Relaxed structures from a DFT study of the reaction Si-CH3 + HF → Si-F + CH4 of one molecule with one Si-CH3 bond in hydrogenated amorphous silicon carbonitride (SiCN:H) with 39% H (modelled as Si36N22C28H54)

They can include metastable forms, forms that only their symmetry keeps from distorting, and reference structures, such as a clean host or a free molecule. Many lattices were held, and may come from another functional. Learned potentials proposed many of the starting structures, and made any amorphous part.

A cell of the film with the gas or its products, at a minimum along the reaction's path (28 C, 1 F, 55 H, 22 N and 36 Si atoms), relaxed in r2SCAN+rVV10:
142
Lattice="11.2074 -0.1609 0 -0.1613 11.5685 -0.4409 -0.002 -0.445 11.0987" pbc="T T T"
C 5.511 8.37 -0.261
C 0.963 7.985 -0.193
Si 3.689 2.161 -0.017
H 0.057 8.536 0.101
N 3.286 3.849 0.234
N 8.092 6.846 0.168
N 6.488 10.966 0.199
C 5.574 2.407 0.351
Si 4.614 6.883 0.409
Si 7.404 5.31 0.569
N 5.66 5.482 0.712
H 1.489 7.648 0.694
H 10.018 10.742 0.733
N 9.023 10.557 0.818
Si 2.84 11.042 0.851
H 8.5 7.351 0.951
Si 5.774 9.661 1.003
H 6.573 0.296 1.105
Si 4.827 4.008 1.082
H 5.802 1.784 1.22
N 3.161 1.208 1.332
H 0.618 11.263 1.428
N 4.274 10.247 1.676
H 2.981 8.11 1.755
H 0.329 2.177 1.916
C 3.644 7.265 1.935
H 8.062 2.868 2.041
C 1.403 10.743 1.983
F 8.114 1.934 2.144
N 7.03 9.118 2.052
H 1.115 9.687 2.072
H 3.035 6.385 2.171
C 8.034 4.902 2.301
H 9.07 4.539 2.369
Si 8.543 9.879 2.374
H 0.606 4.704 2.545
H 6.832 8.318 2.648
H 10.419 10.959 2.625
H 9.484 8.766 2.695
C 4.219 3.643 2.784
H 4.251 7.514 2.802
Si 3.459 1.935 2.942
H 7.364 4.245 2.878
H 8.008 5.842 2.87
H 3.483 4.419 3.026
H 5.738 1.273 3.329
Si 4.457 10.744 3.345
Si 0.435 2.51 3.364
N 0.434 4.235 3.429
H 4.985 3.683 3.56
H 1.277 7.208 3.736
C 4.786 0.984 3.795
H 9.397 2.065 3.938
H 5.77 7.469 3.858
N 8.469 10.841 3.933
C 1.981 1.75 4.107
Si 1.749 -0.166 4.176
H 3.872 6.121 4.153
N 10.287 1.682 4.257
N 5.804 10.1 4.308
N 2.973 10.535 4.261
Si 10.217 -0.051 4.369
H 7.177 1.922 4.689
C 1.331 6.82 4.764
N 0.23 11.136 4.845
H 5.168 4.712 4.941
Si 0.539 5.116 4.914
H 9.416 5.767 4.992
Si 5.723 8.477 4.956
Si 7.114 11.097 5.028
Si 3.149 6.798 5.227
H 8.176 8.221 5.304
H 0.762 7.527 5.385
Si 5.001 1.299 5.614
C 6.859 1.381 5.59
C 10.04 5.136 5.637
H 9.567 4.15 5.706
C 4.023 8.392 5.778
Si 2.218 2.55 5.854
C 7.311 7.971 5.936
Si 3.401 10.193 5.894
N 1.548 4.165 5.957
H 7.255 6.878 6.032
H 7.316 4.596 6.072
C 4.031 2.668 6.445
Si 4.885 4.398 6.361
H 9.522 1.934 6.572
H 10.042 5.581 6.638
N 4.678 -0.067 6.722
C 3.673 5.82 6.842
H 0.176 2.177 6.882
C 6.713 4.174 6.888
C 7.287 10.678 6.918
Si 0.741 -0.113 6.994
C 1.13 1.69 7.134
Si 7.231 2.366 7.128
C 2.063 10.442 7.165
H 1.621 9.453 7.318
Si 2.058 5.033 7.379
Si 4.18 7.52 7.402
H 10.135 9.736 7.428
C 8.98 1.895 7.525
H 1.089 6.142 7.622
Si 7.177 8.887 7.558
C 10.33 10.798 7.643
H 6.971 4.752 7.783
Si 5.849 -0.145 8.02
N 5.661 8.148 8.033
Si 8.835 0.143 8.226
Si 4.447 2.299 8.278
H 9.519 2.5 8.264
C 6.15 1.623 8.47
H 0.689 8.812 8.734
H 10.77 10.796 8.657
Si 1.572 2.284 8.825
N 2.023 3.984 8.776
N 3.252 8.139 8.78
Si 2.954 11.05 8.776
N 4.639 3.882 8.954
C 4.763 10.616 8.982
H 6.917 6.247 9.146
H 9.109 8.599 9.224
C 3.123 1.345 9.348
H 5.557 4.12 9.316
C 8.033 8.829 9.314
H 7.992 4.072 9.442
Si 4.788 8.809 9.363
H 3.269 6.641 9.653
Si 1.819 8.636 9.672
H 0.453 2.084 9.792
Si 3.283 4.349 9.908
C 8.375 0.46 10.063
Si 7.186 7.338 10.118
Si 6.971 1.866 10.155
H 5.181 -0.371 10.315
N 2.37 10.191 10.287
C 7.905 3.538 10.4
N 3.428 5.939 10.38
H 0.628 6.649 10.359
H 9.28 0.929 10.489
Si 8.001 10.383 10.518
H 8.955 3.299 10.644

A cell of the film with the gas or its products, at a minimum along the reaction's path (28 C, 1 F, 55 H, 22 N and 36 Si atoms), relaxed in r2SCAN+rVV10:
142
Lattice="11.2074 -0.1609 0 -0.1613 11.5685 -0.4409 -0.002 -0.445 11.0987" pbc="T T T"
C 0.976 8 -0.179
C 5.517 8.373 -0.244
Si 3.71 2.171 -0.005
H 0.07 8.552 0.114
N 3.306 3.856 0.241
N 8.103 6.856 0.205
N 6.465 10.981 0.19
C 5.598 2.42 0.356
Si 4.625 6.882 0.422
Si 7.429 5.299 0.586
N 5.676 5.492 0.714
H 1.503 7.668 0.71
H 9.978 10.876 0.77
H 6.313 0.347 0.856
N 8.966 10.823 0.888
Si 2.84 11.057 0.86
H 8.523 7.339 0.995
Si 5.768 9.679 1.005
Si 4.849 4.021 1.088
N 3.174 1.22 1.342
H 5.894 1.865 1.254
H 0.617 11.285 1.443
N 4.273 10.259 1.683
H 8.701 0.73 1.77
H 2.998 8.116 1.77
H 0.355 2.201 1.918
C 3.658 7.268 1.948
F 8.333 1.624 2.037
N 7.053 9.159 2.033
C 1.404 10.762 1.994
H 1.117 9.706 2.085
H 3.045 6.392 2.187
H 9.133 4.647 2.303
C 8.046 4.785 2.268
Si 8.54 9.935 2.403
H 7.597 3.833 2.577
H 0.45 4.734 2.553
H 6.893 8.308 2.571
H 9.517 8.827 2.583
H 10.416 10.928 2.658
C 4.248 3.651 2.79
H 4.268 7.516 2.814
Si 3.477 1.951 2.951
H 3.516 4.429 3.038
H 7.765 5.543 3.012
H 5.751 1.275 3.332
Si 0.458 2.527 3.367
N 0.497 4.249 3.443
Si 4.466 10.754 3.353
H 5.029 3.688 3.551
C 4.798 0.992 3.801
H 1.287 7.235 3.759
H 9.419 2.052 3.851
H 5.799 7.478 3.869
N 8.484 10.846 3.965
C 1.997 1.765 4.119
Si 1.763 -0.146 4.188
N 10.296 1.686 4.234
H 3.878 6.135 4.165
N 5.819 10.108 4.309
N 2.981 10.542 4.268
Si 10.232 -0.037 4.39
H 7.192 1.926 4.69
C 1.343 6.843 4.785
H 5.16 4.729 4.943
Si 0.556 5.135 4.923
N 0.244 11.153 4.857
H 9.429 5.774 4.957
Si 5.743 8.486 4.965
Si 7.113 11.11 5.046
Si 3.16 6.815 5.241
H 8.197 8.236 5.33
H 0.774 7.545 5.411
Si 5.01 1.314 5.617
C 6.867 1.392 5.593
C 10.048 5.16 5.624
H 9.577 4.174 5.702
C 4.042 8.406 5.79
Si 2.229 2.567 5.864
Si 3.413 10.204 5.902
N 1.556 4.18 5.971
C 7.329 7.985 5.958
H 7.318 4.606 6.06
H 7.275 6.892 6.053
Si 4.891 4.413 6.362
C 4.04 2.682 6.45
H 9.525 1.956 6.558
H 10.035 5.624 6.617
N 4.689 -0.055 6.724
H 0.187 2.191 6.897
C 6.72 4.191 6.882
C 3.682 5.836 6.855
C 7.293 10.691 6.931
Si 0.754 -0.097 7.006
C 1.142 1.705 7.145
Si 7.237 2.385 7.126
C 2.071 10.453 7.171
H 1.629 9.464 7.323
Si 2.067 5.047 7.393
Si 4.195 7.533 7.415
H 10.141 9.754 7.434
C 8.99 1.914 7.514
H 1.097 6.154 7.64
Si 7.187 8.903 7.58
C 10.336 10.815 7.649
H 6.982 4.771 7.774
Si 5.854 -0.126 8.026
N 5.676 8.163 8.052
Si 8.842 0.166 8.219
Si 4.456 2.318 8.283
H 9.53 2.518 8.253
C 6.157 1.642 8.47
H 0.7 8.819 8.742
H 10.771 10.815 8.665
Si 1.585 2.296 8.838
N 2.034 3.995 8.787
N 3.265 8.152 8.793
Si 2.958 11.063 8.78
N 4.65 3.899 8.959
C 4.765 10.628 8.984
H 6.957 6.278 9.161
H 5.568 4.136 9.323
H 9.127 8.625 9.253
C 3.138 1.357 9.357
H 8.009 4.107 9.415
Si 4.799 8.82 9.381
C 8.052 8.853 9.358
H 3.279 6.65 9.666
Si 1.831 8.647 9.68
H 0.465 2.093 9.804
Si 3.296 4.359 9.919
C 8.369 0.493 10.046
Si 6.984 1.911 10.149
Si 7.204 7.351 10.158
H 5.156 -0.331 10.302
N 2.374 10.206 10.294
C 7.918 3.571 10.37
N 3.432 5.949 10.394
H 0.641 6.66 10.379
H 9.273 0.951 10.486
Si 7.963 10.436 10.496
H 8.96 3.319 10.628

A cell of the film with the gas or its products, at a minimum along the reaction's path (28 C, 1 F, 55 H, 22 N and 36 Si atoms), relaxed in r2SCAN+rVV10:
142
Lattice="11.2074 -0.1609 0 -0.1613 11.5685 -0.4409 -0.002 -0.445 11.0987" pbc="T T T"
C 5.476 8.269 -0.286
C 0.941 7.893 -0.21
Si 3.668 2.059 -0.05
N 8.043 6.729 0.139
H 0.032 8.44 0.082
N 3.27 3.741 0.209
N 6.449 10.881 0.172
C 5.571 2.311 0.303
Si 7.336 5.179 0.381
Si 4.579 6.78 0.374
H 9.986 10.641 0.641
H 6.206 0.23 0.718
N 5.632 5.377 0.655
H 1.474 7.572 0.68
N 8.979 10.567 0.758
Si 2.796 10.945 0.813
Si 4.814 3.901 1.048
H 8.373 7.202 0.976
Si 5.738 9.574 0.968
H 5.864 1.744 1.197
N 3.132 1.111 1.295
H 0.572 11.165 1.381
N 4.23 10.146 1.634
F 7.894 4.511 1.746
H 2.976 8 1.759
H 0.242 2.191 1.926
C 3.622 7.137 1.911
C 1.358 10.652 1.941
N 7.024 9.049 1.991
H 1.074 9.595 2.039
H 2.996 6.264 2.127
H 9.812 6.465 2.308
Si 8.515 9.86 2.302
H 6.841 8.248 2.591
H 9.543 8.839 2.576
H 10.391 11.03 2.563
C 4.225 3.534 2.749
H 0.172 4.711 2.663
H 4.242 7.35 2.778
Si 3.416 1.848 2.905
H 3.514 4.327 3.014
H 8.27 6.773 3.151
H 5.677 1.161 3.282
C 9.293 6.41 3.267
Si 4.404 10.641 3.304
Si 0.377 2.485 3.379
H 5.017 3.547 3.499
N 0.379 4.201 3.514
H 9.246 5.375 3.593
Si 1.533 11.322 3.691
C 4.728 0.878 3.757
H 1.141 7.142 3.842
H 5.736 7.367 3.824
N 8.426 10.788 3.873
H 9.816 7.032 3.992
C 1.93 1.679 4.07
H 9.348 2.104 4.058
H 3.725 6.014 4.125
N 2.914 10.438 4.219
Si 10.166 -0.082 4.335
N 10.233 1.65 4.283
N 5.761 9.998 4.257
H 7.113 1.826 4.63
N 0.173 11.064 4.801
H 5.08 4.632 4.88
C 1.234 6.756 4.868
Si 5.68 8.378 4.919
Si 0.472 5.034 5.024
Si 7.068 11.004 4.974
Si 3.074 6.707 5.233
H 8.127 8.146 5.269
C 6.809 1.284 5.534
H 0.703 7.465 5.516
Si 4.954 1.197 5.571
H 9.406 4.131 5.638
C 3.98 8.297 5.747
Si 2.191 2.455 5.827
H 9.528 5.87 5.933
C 7.269 7.882 5.903
Si 3.349 10.093 5.851
N 1.564 4.073 5.955
H 7.25 4.475 5.961
C 10.071 4.923 5.996
H 7.224 6.787 5.984
Si 4.838 4.305 6.299
C 3.997 2.569 6.404
H 9.483 1.845 6.516
N 4.63 -0.172 6.673
C 6.669 4.078 6.804
C 3.656 5.729 6.83
H 0.146 2.092 6.856
C 7.246 10.582 6.866
Si 0.694 -0.203 6.953
C 1.095 1.596 7.105
Si 7.187 2.272 7.065
H 10.263 4.721 7.056
C 2.013 10.345 7.124
H 1.57 9.357 7.282
Si 2.057 4.932 7.381
Si 4.155 7.431 7.376
H 10.088 9.643 7.384
C 8.936 1.799 7.464
Si 7.143 8.796 7.525
H 1.09 6.04 7.63
C 10.283 10.705 7.6
H 6.944 4.688 7.671
Si 5.804 -0.246 7.964
N 5.63 8.063 8.008
Si 8.789 0.053 8.168
Si 4.408 2.204 8.233
H 9.472 2.402 8.206
C 6.103 1.521 8.402
H 10.719 10.703 8.616
H 0.654 8.701 8.702
Si 2.91 10.95 8.732
Si 1.542 2.18 8.801
N 1.996 3.876 8.766
N 3.222 8.045 8.753
N 4.609 3.777 8.924
C 4.722 10.521 8.937
H 6.901 6.17 9.107
H 7.931 3.963 9.222
H 9.079 8.523 9.196
C 3.096 1.244 9.313
H 5.535 4.027 9.253
Si 4.756 8.716 9.34
C 8.003 8.751 9.286
H 3.234 6.536 9.616
Si 1.787 8.536 9.641
H 0.423 1.975 9.766
Si 3.261 4.242 9.888
C 8.319 0.39 9.997
Si 6.932 1.79 10.064
Si 7.156 7.256 10.092
H 5.107 -0.425 10.245
C 7.844 3.471 10.197
N 2.33 10.098 10.247
N 3.394 5.837 10.346
H 9.226 0.851 10.429
H 0.612 6.546 10.356
H 8.89 3.255 10.477
Si 7.946 10.333 10.467

A cell of the film after the reaction, with the volatile product taken out (27 C, 1 F, 51 H, 22 N and 36 Si atoms), relaxed in r2SCAN+rVV10:
137
Lattice="11.2074 -0.1609 0 -0.1613 11.5685 -0.4409 -0.002 -0.445 11.0987" pbc="T T T"
C 5.476 8.273 -0.272
C 0.945 7.895 -0.196
Si 3.669 2.068 -0.036
H 0.031 8.435 0.095
N 3.282 3.753 0.209
N 8.062 6.75 0.161
N 6.467 10.88 0.221
C 5.571 2.311 0.328
Si 4.59 6.781 0.391
Si 7.369 5.206 0.451
H 6.205 0.224 0.725
N 5.653 5.382 0.682
H 1.477 7.575 0.694
H 9.995 10.544 0.683
N 8.988 10.477 0.797
Si 2.793 10.957 0.83
H 8.46 7.218 0.973
Si 5.729 9.571 0.991
Si 4.818 3.909 1.061
H 5.851 1.741 1.224
N 3.135 1.121 1.311
H 0.573 11.209 1.408
N 4.222 10.154 1.65
H 2.978 8.002 1.762
H 0.299 2.129 1.883
F 7.973 4.667 1.855
C 3.627 7.142 1.922
N 6.989 9.02 2.023
H 1.053 9.622 2.045
C 1.353 10.675 1.959
H 3.004 6.27 2.146
Si 8.498 9.787 2.349
H 0.08 4.64 2.601
H 6.823 8.175 2.566
H 10.374 10.824 2.609
H 9.438 8.671 2.658
C 4.219 3.547 2.761
H 4.245 7.366 2.789
Si 3.426 1.854 2.92
H 3.497 4.333 3.014
H 5.69 1.165 3.303
Si 0.402 2.442 3.334
Si 4.407 10.648 3.322
N 0.437 4.162 3.424
H 5.006 3.574 3.517
Si 1.543 11.327 3.713
C 4.738 0.886 3.774
H 1.218 7.138 3.752
H 5.733 7.368 3.845
H 9.349 2.003 3.908
N 8.419 10.749 3.902
C 1.94 1.678 4.083
H 3.802 6.027 4.141
N 10.236 1.578 4.183
N 2.921 10.445 4.239
Si 10.168 -0.147 4.333
N 5.756 10.004 4.281
H 7.123 1.833 4.66
C 1.278 6.75 4.78
N 0.183 11.062 4.821
H 5.096 4.629 4.913
Si 0.493 5.039 4.912
H 9.333 5.576 4.89
Si 5.684 8.382 4.934
Si 7.066 11.001 5
Si 3.098 6.714 5.22
H 8.136 8.128 5.285
H 0.715 7.454 5.408
Si 4.954 1.206 5.59
C 6.812 1.285 5.559
C 9.983 5.064 5.611
Si 2.174 2.467 5.834
H 9.557 4.073 5.801
C 3.984 8.304 5.763
N 1.504 4.081 5.944
C 7.272 7.88 5.918
Si 3.356 10.1 5.871
H 7.264 4.492 6.015
H 7.217 6.787 6.011
Si 4.837 4.31 6.332
C 3.987 2.577 6.42
H 9.476 1.823 6.53
H 9.955 5.63 6.549
N 4.634 -0.161 6.698
C 6.67 4.082 6.844
C 3.631 5.734 6.831
H 0.137 2.092 6.875
C 7.245 10.584 6.892
Si 0.697 -0.199 6.971
C 1.091 1.603 7.117
Si 7.189 2.274 7.091
C 2.018 10.352 7.143
H 1.574 9.364 7.298
Si 2.018 4.945 7.368
Si 4.144 7.432 7.387
H 10.095 9.645 7.402
C 8.939 1.796 7.486
Si 7.141 8.794 7.541
H 1.045 6.047 7.621
C 10.288 10.706 7.619
H 6.937 4.672 7.728
Si 5.809 -0.239 7.991
N 5.626 8.057 8.02
Si 8.792 0.049 8.197
Si 4.409 2.207 8.248
H 9.487 2.404 8.216
C 6.109 1.529 8.434
H 10.726 10.703 8.633
H 0.653 8.709 8.72
Si 1.542 2.191 8.81
N 1.992 3.889 8.761
N 3.219 8.051 8.768
Si 2.912 10.956 8.751
N 4.609 3.789 8.921
C 4.726 10.522 8.96
H 6.899 6.166 9.144
H 9.077 8.516 9.21
C 3.096 1.252 9.329
H 5.53 4.028 9.273
H 7.977 3.967 9.323
C 8.002 8.748 9.301
Si 4.757 8.714 9.353
H 3.247 6.547 9.634
Si 1.786 8.543 9.658
H 0.424 1.989 9.778
Si 3.26 4.253 9.885
C 8.329 0.378 10.035
Si 6.942 1.789 10.104
Si 7.16 7.262 10.116
H 5.11 -0.428 10.273
C 7.872 3.461 10.292
N 2.327 10.106 10.264
N 3.407 5.841 10.358
H 0.621 6.547 10.368
H 9.237 0.844 10.459
Si 7.957 10.312 10.507
H 8.912 3.224 10.572

A cell of the film after the gas was taken out (28 C, 54 H, 22 N and 36 Si atoms), relaxed in r2SCAN+rVV10:
140
Lattice="11.2074 -0.1609 0 -0.1613 11.5685 -0.4409 -0.002 -0.445 11.0987" pbc="T T T"
C 0.973 7.989 -0.177
C 5.515 8.367 -0.242
Si 3.7 2.162 -0.006
H 0.06 8.532 0.111
N 3.303 3.847 0.241
N 8.098 6.84 0.2
N 6.512 10.977 0.258
C 5.597 2.406 0.358
Si 4.625 6.874 0.42
Si 7.423 5.283 0.559
H 6.239 0.317 0.744
N 5.674 5.477 0.712
H 1.501 7.664 0.714
H 10.04 10.621 0.703
N 9.032 10.573 0.823
Si 2.832 11.046 0.858
H 8.527 7.324 0.986
Si 5.771 9.665 1.021
Si 4.844 4.01 1.088
N 3.167 1.211 1.34
H 5.87 1.831 1.253
H 0.612 11.279 1.433
N 4.264 10.25 1.68
H 2.999 8.103 1.77
H 0.331 2.213 1.917
C 3.657 7.253 1.947
C 1.395 10.754 1.987
N 7.033 9.118 2.055
H 1.103 9.699 2.078
C 8.062 4.682 2.211
H 3.042 6.377 2.181
H 9.157 4.655 2.256
H 7.703 3.661 2.406
Si 8.535 9.897 2.376
H 0.519 4.751 2.554
H 6.872 8.27 2.593
H 10.423 11.028 2.619
H 9.494 8.8 2.697
C 4.245 3.64 2.79
H 4.267 7.495 2.814
Si 3.461 1.944 2.95
H 3.524 4.426 3.044
H 7.696 5.317 3.028
H 5.729 1.263 3.333
Si 0.44 2.543 3.365
N 0.473 4.264 3.443
Si 4.448 10.745 3.351
H 5.028 3.668 3.55
C 4.777 0.983 3.804
H 1.27 7.237 3.767
H 5.773 7.468 3.872
N 8.461 10.872 3.923
H 9.397 2.177 4.025
C 1.976 1.765 4.111
Si 1.739 -0.153 4.18
H 3.855 6.126 4.166
N 10.282 1.725 4.257
N 5.8 10.104 4.311
N 2.961 10.539 4.267
Si 10.207 -0.01 4.366
H 7.16 1.935 4.692
C 1.328 6.845 4.794
N 0.215 11.162 4.847
H 5.142 4.721 4.941
Si 0.542 5.138 4.931
H 9.41 5.761 4.967
Si 5.727 8.482 4.963
Si 7.108 11.104 5.029
Si 3.145 6.811 5.244
H 8.179 8.229 5.317
H 0.762 7.547 5.421
Si 4.992 1.303 5.621
C 6.851 1.388 5.593
C 10.037 5.161 5.638
H 9.571 4.175 5.744
C 4.026 8.401 5.79
Si 2.212 2.561 5.862
C 7.314 7.979 5.948
Si 3.396 10.196 5.899
N 1.543 4.177 5.973
H 7.302 4.59 6.049
H 7.26 6.885 6.04
C 4.024 2.674 6.45
Si 4.876 4.405 6.362
H 9.52 1.934 6.573
H 10.03 5.643 6.623
N 4.674 -0.065 6.728
H 0.175 2.189 6.901
C 6.707 4.181 6.877
C 3.671 5.83 6.856
C 7.286 10.682 6.922
Si 0.734 -0.102 6.999
C 1.129 1.699 7.145
Si 7.226 2.375 7.128
C 2.056 10.447 7.169
H 1.613 9.459 7.324
Si 2.057 5.04 7.396
Si 4.184 7.529 7.415
H 10.132 9.745 7.438
C 8.976 1.9 7.524
H 1.087 6.147 7.646
Si 7.182 8.891 7.574
C 10.326 10.807 7.652
H 6.972 4.773 7.761
Si 5.848 -0.142 8.021
N 5.665 8.156 8.047
Si 8.83 0.15 8.231
Si 4.446 2.305 8.281
H 9.515 2.508 8.26
C 6.146 1.627 8.467
H 0.692 8.806 8.743
H 10.768 10.807 8.664
Si 1.577 2.287 8.838
N 2.028 3.986 8.789
N 3.258 8.146 8.796
Si 2.95 11.051 8.779
N 4.644 3.886 8.957
C 4.765 10.618 8.991
H 6.936 6.262 9.168
H 9.117 8.611 9.24
H 5.564 4.126 9.315
C 8.041 8.841 9.334
C 3.131 1.347 9.357
H 7.964 4.093 9.374
Si 4.798 8.808 9.383
H 3.275 6.643 9.666
Si 1.823 8.638 9.682
H 0.459 2.086 9.806
Si 3.292 4.35 9.917
C 8.364 0.475 10.068
Si 6.978 1.892 10.138
Si 7.202 7.345 10.151
H 5.146 -0.329 10.303
C 7.901 3.563 10.334
N 2.365 10.199 10.292
N 3.432 5.939 10.391
H 0.648 6.645 10.382
H 9.273 0.942 10.492
Si 7.998 10.406 10.534
H 8.954 3.33 10.568

A cell of the film with the gas or its products, at a minimum along the reaction's path (28 C, 1 F, 55 H, 22 N and 36 Si atoms), relaxed in r2SCAN+rVV10:
142
Lattice="11.5256 -0.1591 -0.205 -0.1579 11.5632 0.3042 -0.2046 0.3051 11.4798" pbc="T T T"
C 5.836 3.772 0.241
C 0.605 6.897 0.245
H 10.486 8.95 0.229
H 0.04 3.539 0.257
Si 0.407 8.767 0.306
H 8.175 1.197 0.448
Si 5.923 1.901 0.374
H 4.793 4.057 0.443
C 5.493 7.538 0.352
Si 10.825 5.589 0.736
H 5.265 6.522 0.709
H 1.582 6.656 0.676
H 6.407 4.406 0.94
H 7.722 3.491 1.238
C -0.036 4.012 1.244
N 2.218 2.058 1.538
F 8.51 3.129 1.608
H 10.676 3.321 1.55
N 5.672 10.317 1.581
N 1.222 9.425 1.716
Si 2.922 9.657 1.703
H 2.602 4.585 1.826
Si 5.584 8.593 1.937
N 5.597 1.442 1.984
H 9.029 5.89 2.075
N 10.007 6.181 2.147
H 7.826 8.195 2.068
Si 1.531 3.598 2.163
H 9.972 9.035 2.163
H 4.939 2.136 2.345
H 3.564 7.336 2.296
N 3.328 11.135 2.579
H 1.462 6.3 2.662
C 3.856 8.321 2.707
N 7.07 8.287 2.75
Si 2.462 0.856 2.813
H 7.565 5.33 2.829
Si 5.061 11.381 2.753
H 0.003 0.49 2.861
H 4.656 4.791 3.069
C 10.45 8.891 3.137
H 6.701 2.716 3.29
Si 0.609 9.72 3.326
H 8.271 0.936 3.41
Si 10.261 7.087 3.602
H 9.04 3.487 3.676
C 0.706 11.589 3.672
H 9.874 9.502 3.828
N 3.317 1.73 4.094
C 1.201 3.911 4.108
Si 1.472 5.8 4.056
C 6.245 2.852 4.269
Si 7.891 5.489 4.279
H 0.707 0.183 4.446
Si 5.248 4.407 4.383
Si 3.103 8.192 4.45
Si 7.588 8.52 4.373
Si 7.619 0.119 4.465
N 1.443 8.753 4.514
C 5.637 11.298 4.474
Si 5.001 1.427 4.633
C 8.725 7.086 4.646
C 9.033 3.95 4.678
N 2.852 6.472 4.862
N 8.19 10.116 4.851
Si 10.969 4.383 4.996
N 6.316 5.623 5
C -0.039 6.396 4.96
Si 2.538 2.971 5.157
N 6.193 8.372 5.335
H 9.047 10.127 5.397
Si 7.655 2.861 5.549
C 4.01 4.053 5.692
H 9.078 7.004 5.681
Si 5.399 9.863 5.713
N 7.754 1.114 5.949
Si 0.697 7.914 5.89
C 3.733 9.196 5.903
H 9.969 8.834 6.036
H 2.97 9.968 5.981
Si 6.026 6.874 6.162
Si 3.349 5.615 6.324
H 2.325 11.392 6.297
C 4.86 1.378 6.415
H 11.293 3.901 6.361
C 10.917 8.771 6.558
Si 3.16 0.737 6.943
H 0.973 1.924 6.904
C 2.024 2.243 6.89
Si 6.432 0.679 7.047
Si 5.036 3.15 6.976
N 4.513 6.704 6.974
H -0.223 9.938 6.961
C 6.873 3.628 7.079
H 7.014 4.706 7.11
H 7.102 6.804 7.19
N 1.851 7.768 7.247
Si 3.567 8.112 7.395
C 6.049 10.428 7.358
H 10.694 8.311 7.531
N 2.312 5.026 7.598
H 6.944 9.849 7.622
H 7.268 3.223 8.012
H 1.338 7.653 8.119
H 1.858 5.711 8.187
Si 2.533 3.442 8.292
N 4.227 3.083 8.513
N 6.321 1.286 8.684
Si 4.894 10.277 8.797
H 8.948 11.096 8.839
N 4.127 8.706 8.936
C 3.436 11.539 8.878
Si 4.621 1.517 9.162
H 9.551 1.091 9.256
C 9.019 0.149 9.437
H 0.928 8.911 9.439
H -0.172 10.269 9.618
Si 7.247 0.471 9.89
H 9.725 5.356 9.955
C 1.97 3.418 10.118
C 0.702 9.777 10.065
H 0.873 3.392 10.188
Si 2.178 10.911 10.223
C 5.983 10.547 10.302
H 2.273 4.424 10.463
H 8.933 6.787 10.629
H 9.363 11.179 10.558
N 1.624 0.682 10.742
H 5.864 4.399 10.699
H 0.47 6.908 10.665
H 2.883 7.248 10.656
Si 3.871 8.356 10.653
H 6.442 9.637 10.689
H 0.621 0.661 10.888
C 9.31 5.786 10.875
C 4.347 1.374 10.969
H 8.452 5.166 11.155
N 7.182 1.488 11.288
Si 2.517 2.018 11.329
H 6.26 7.757 11.329
C 3.256 9.958 11.402
Si 4.73 11.061 11.55
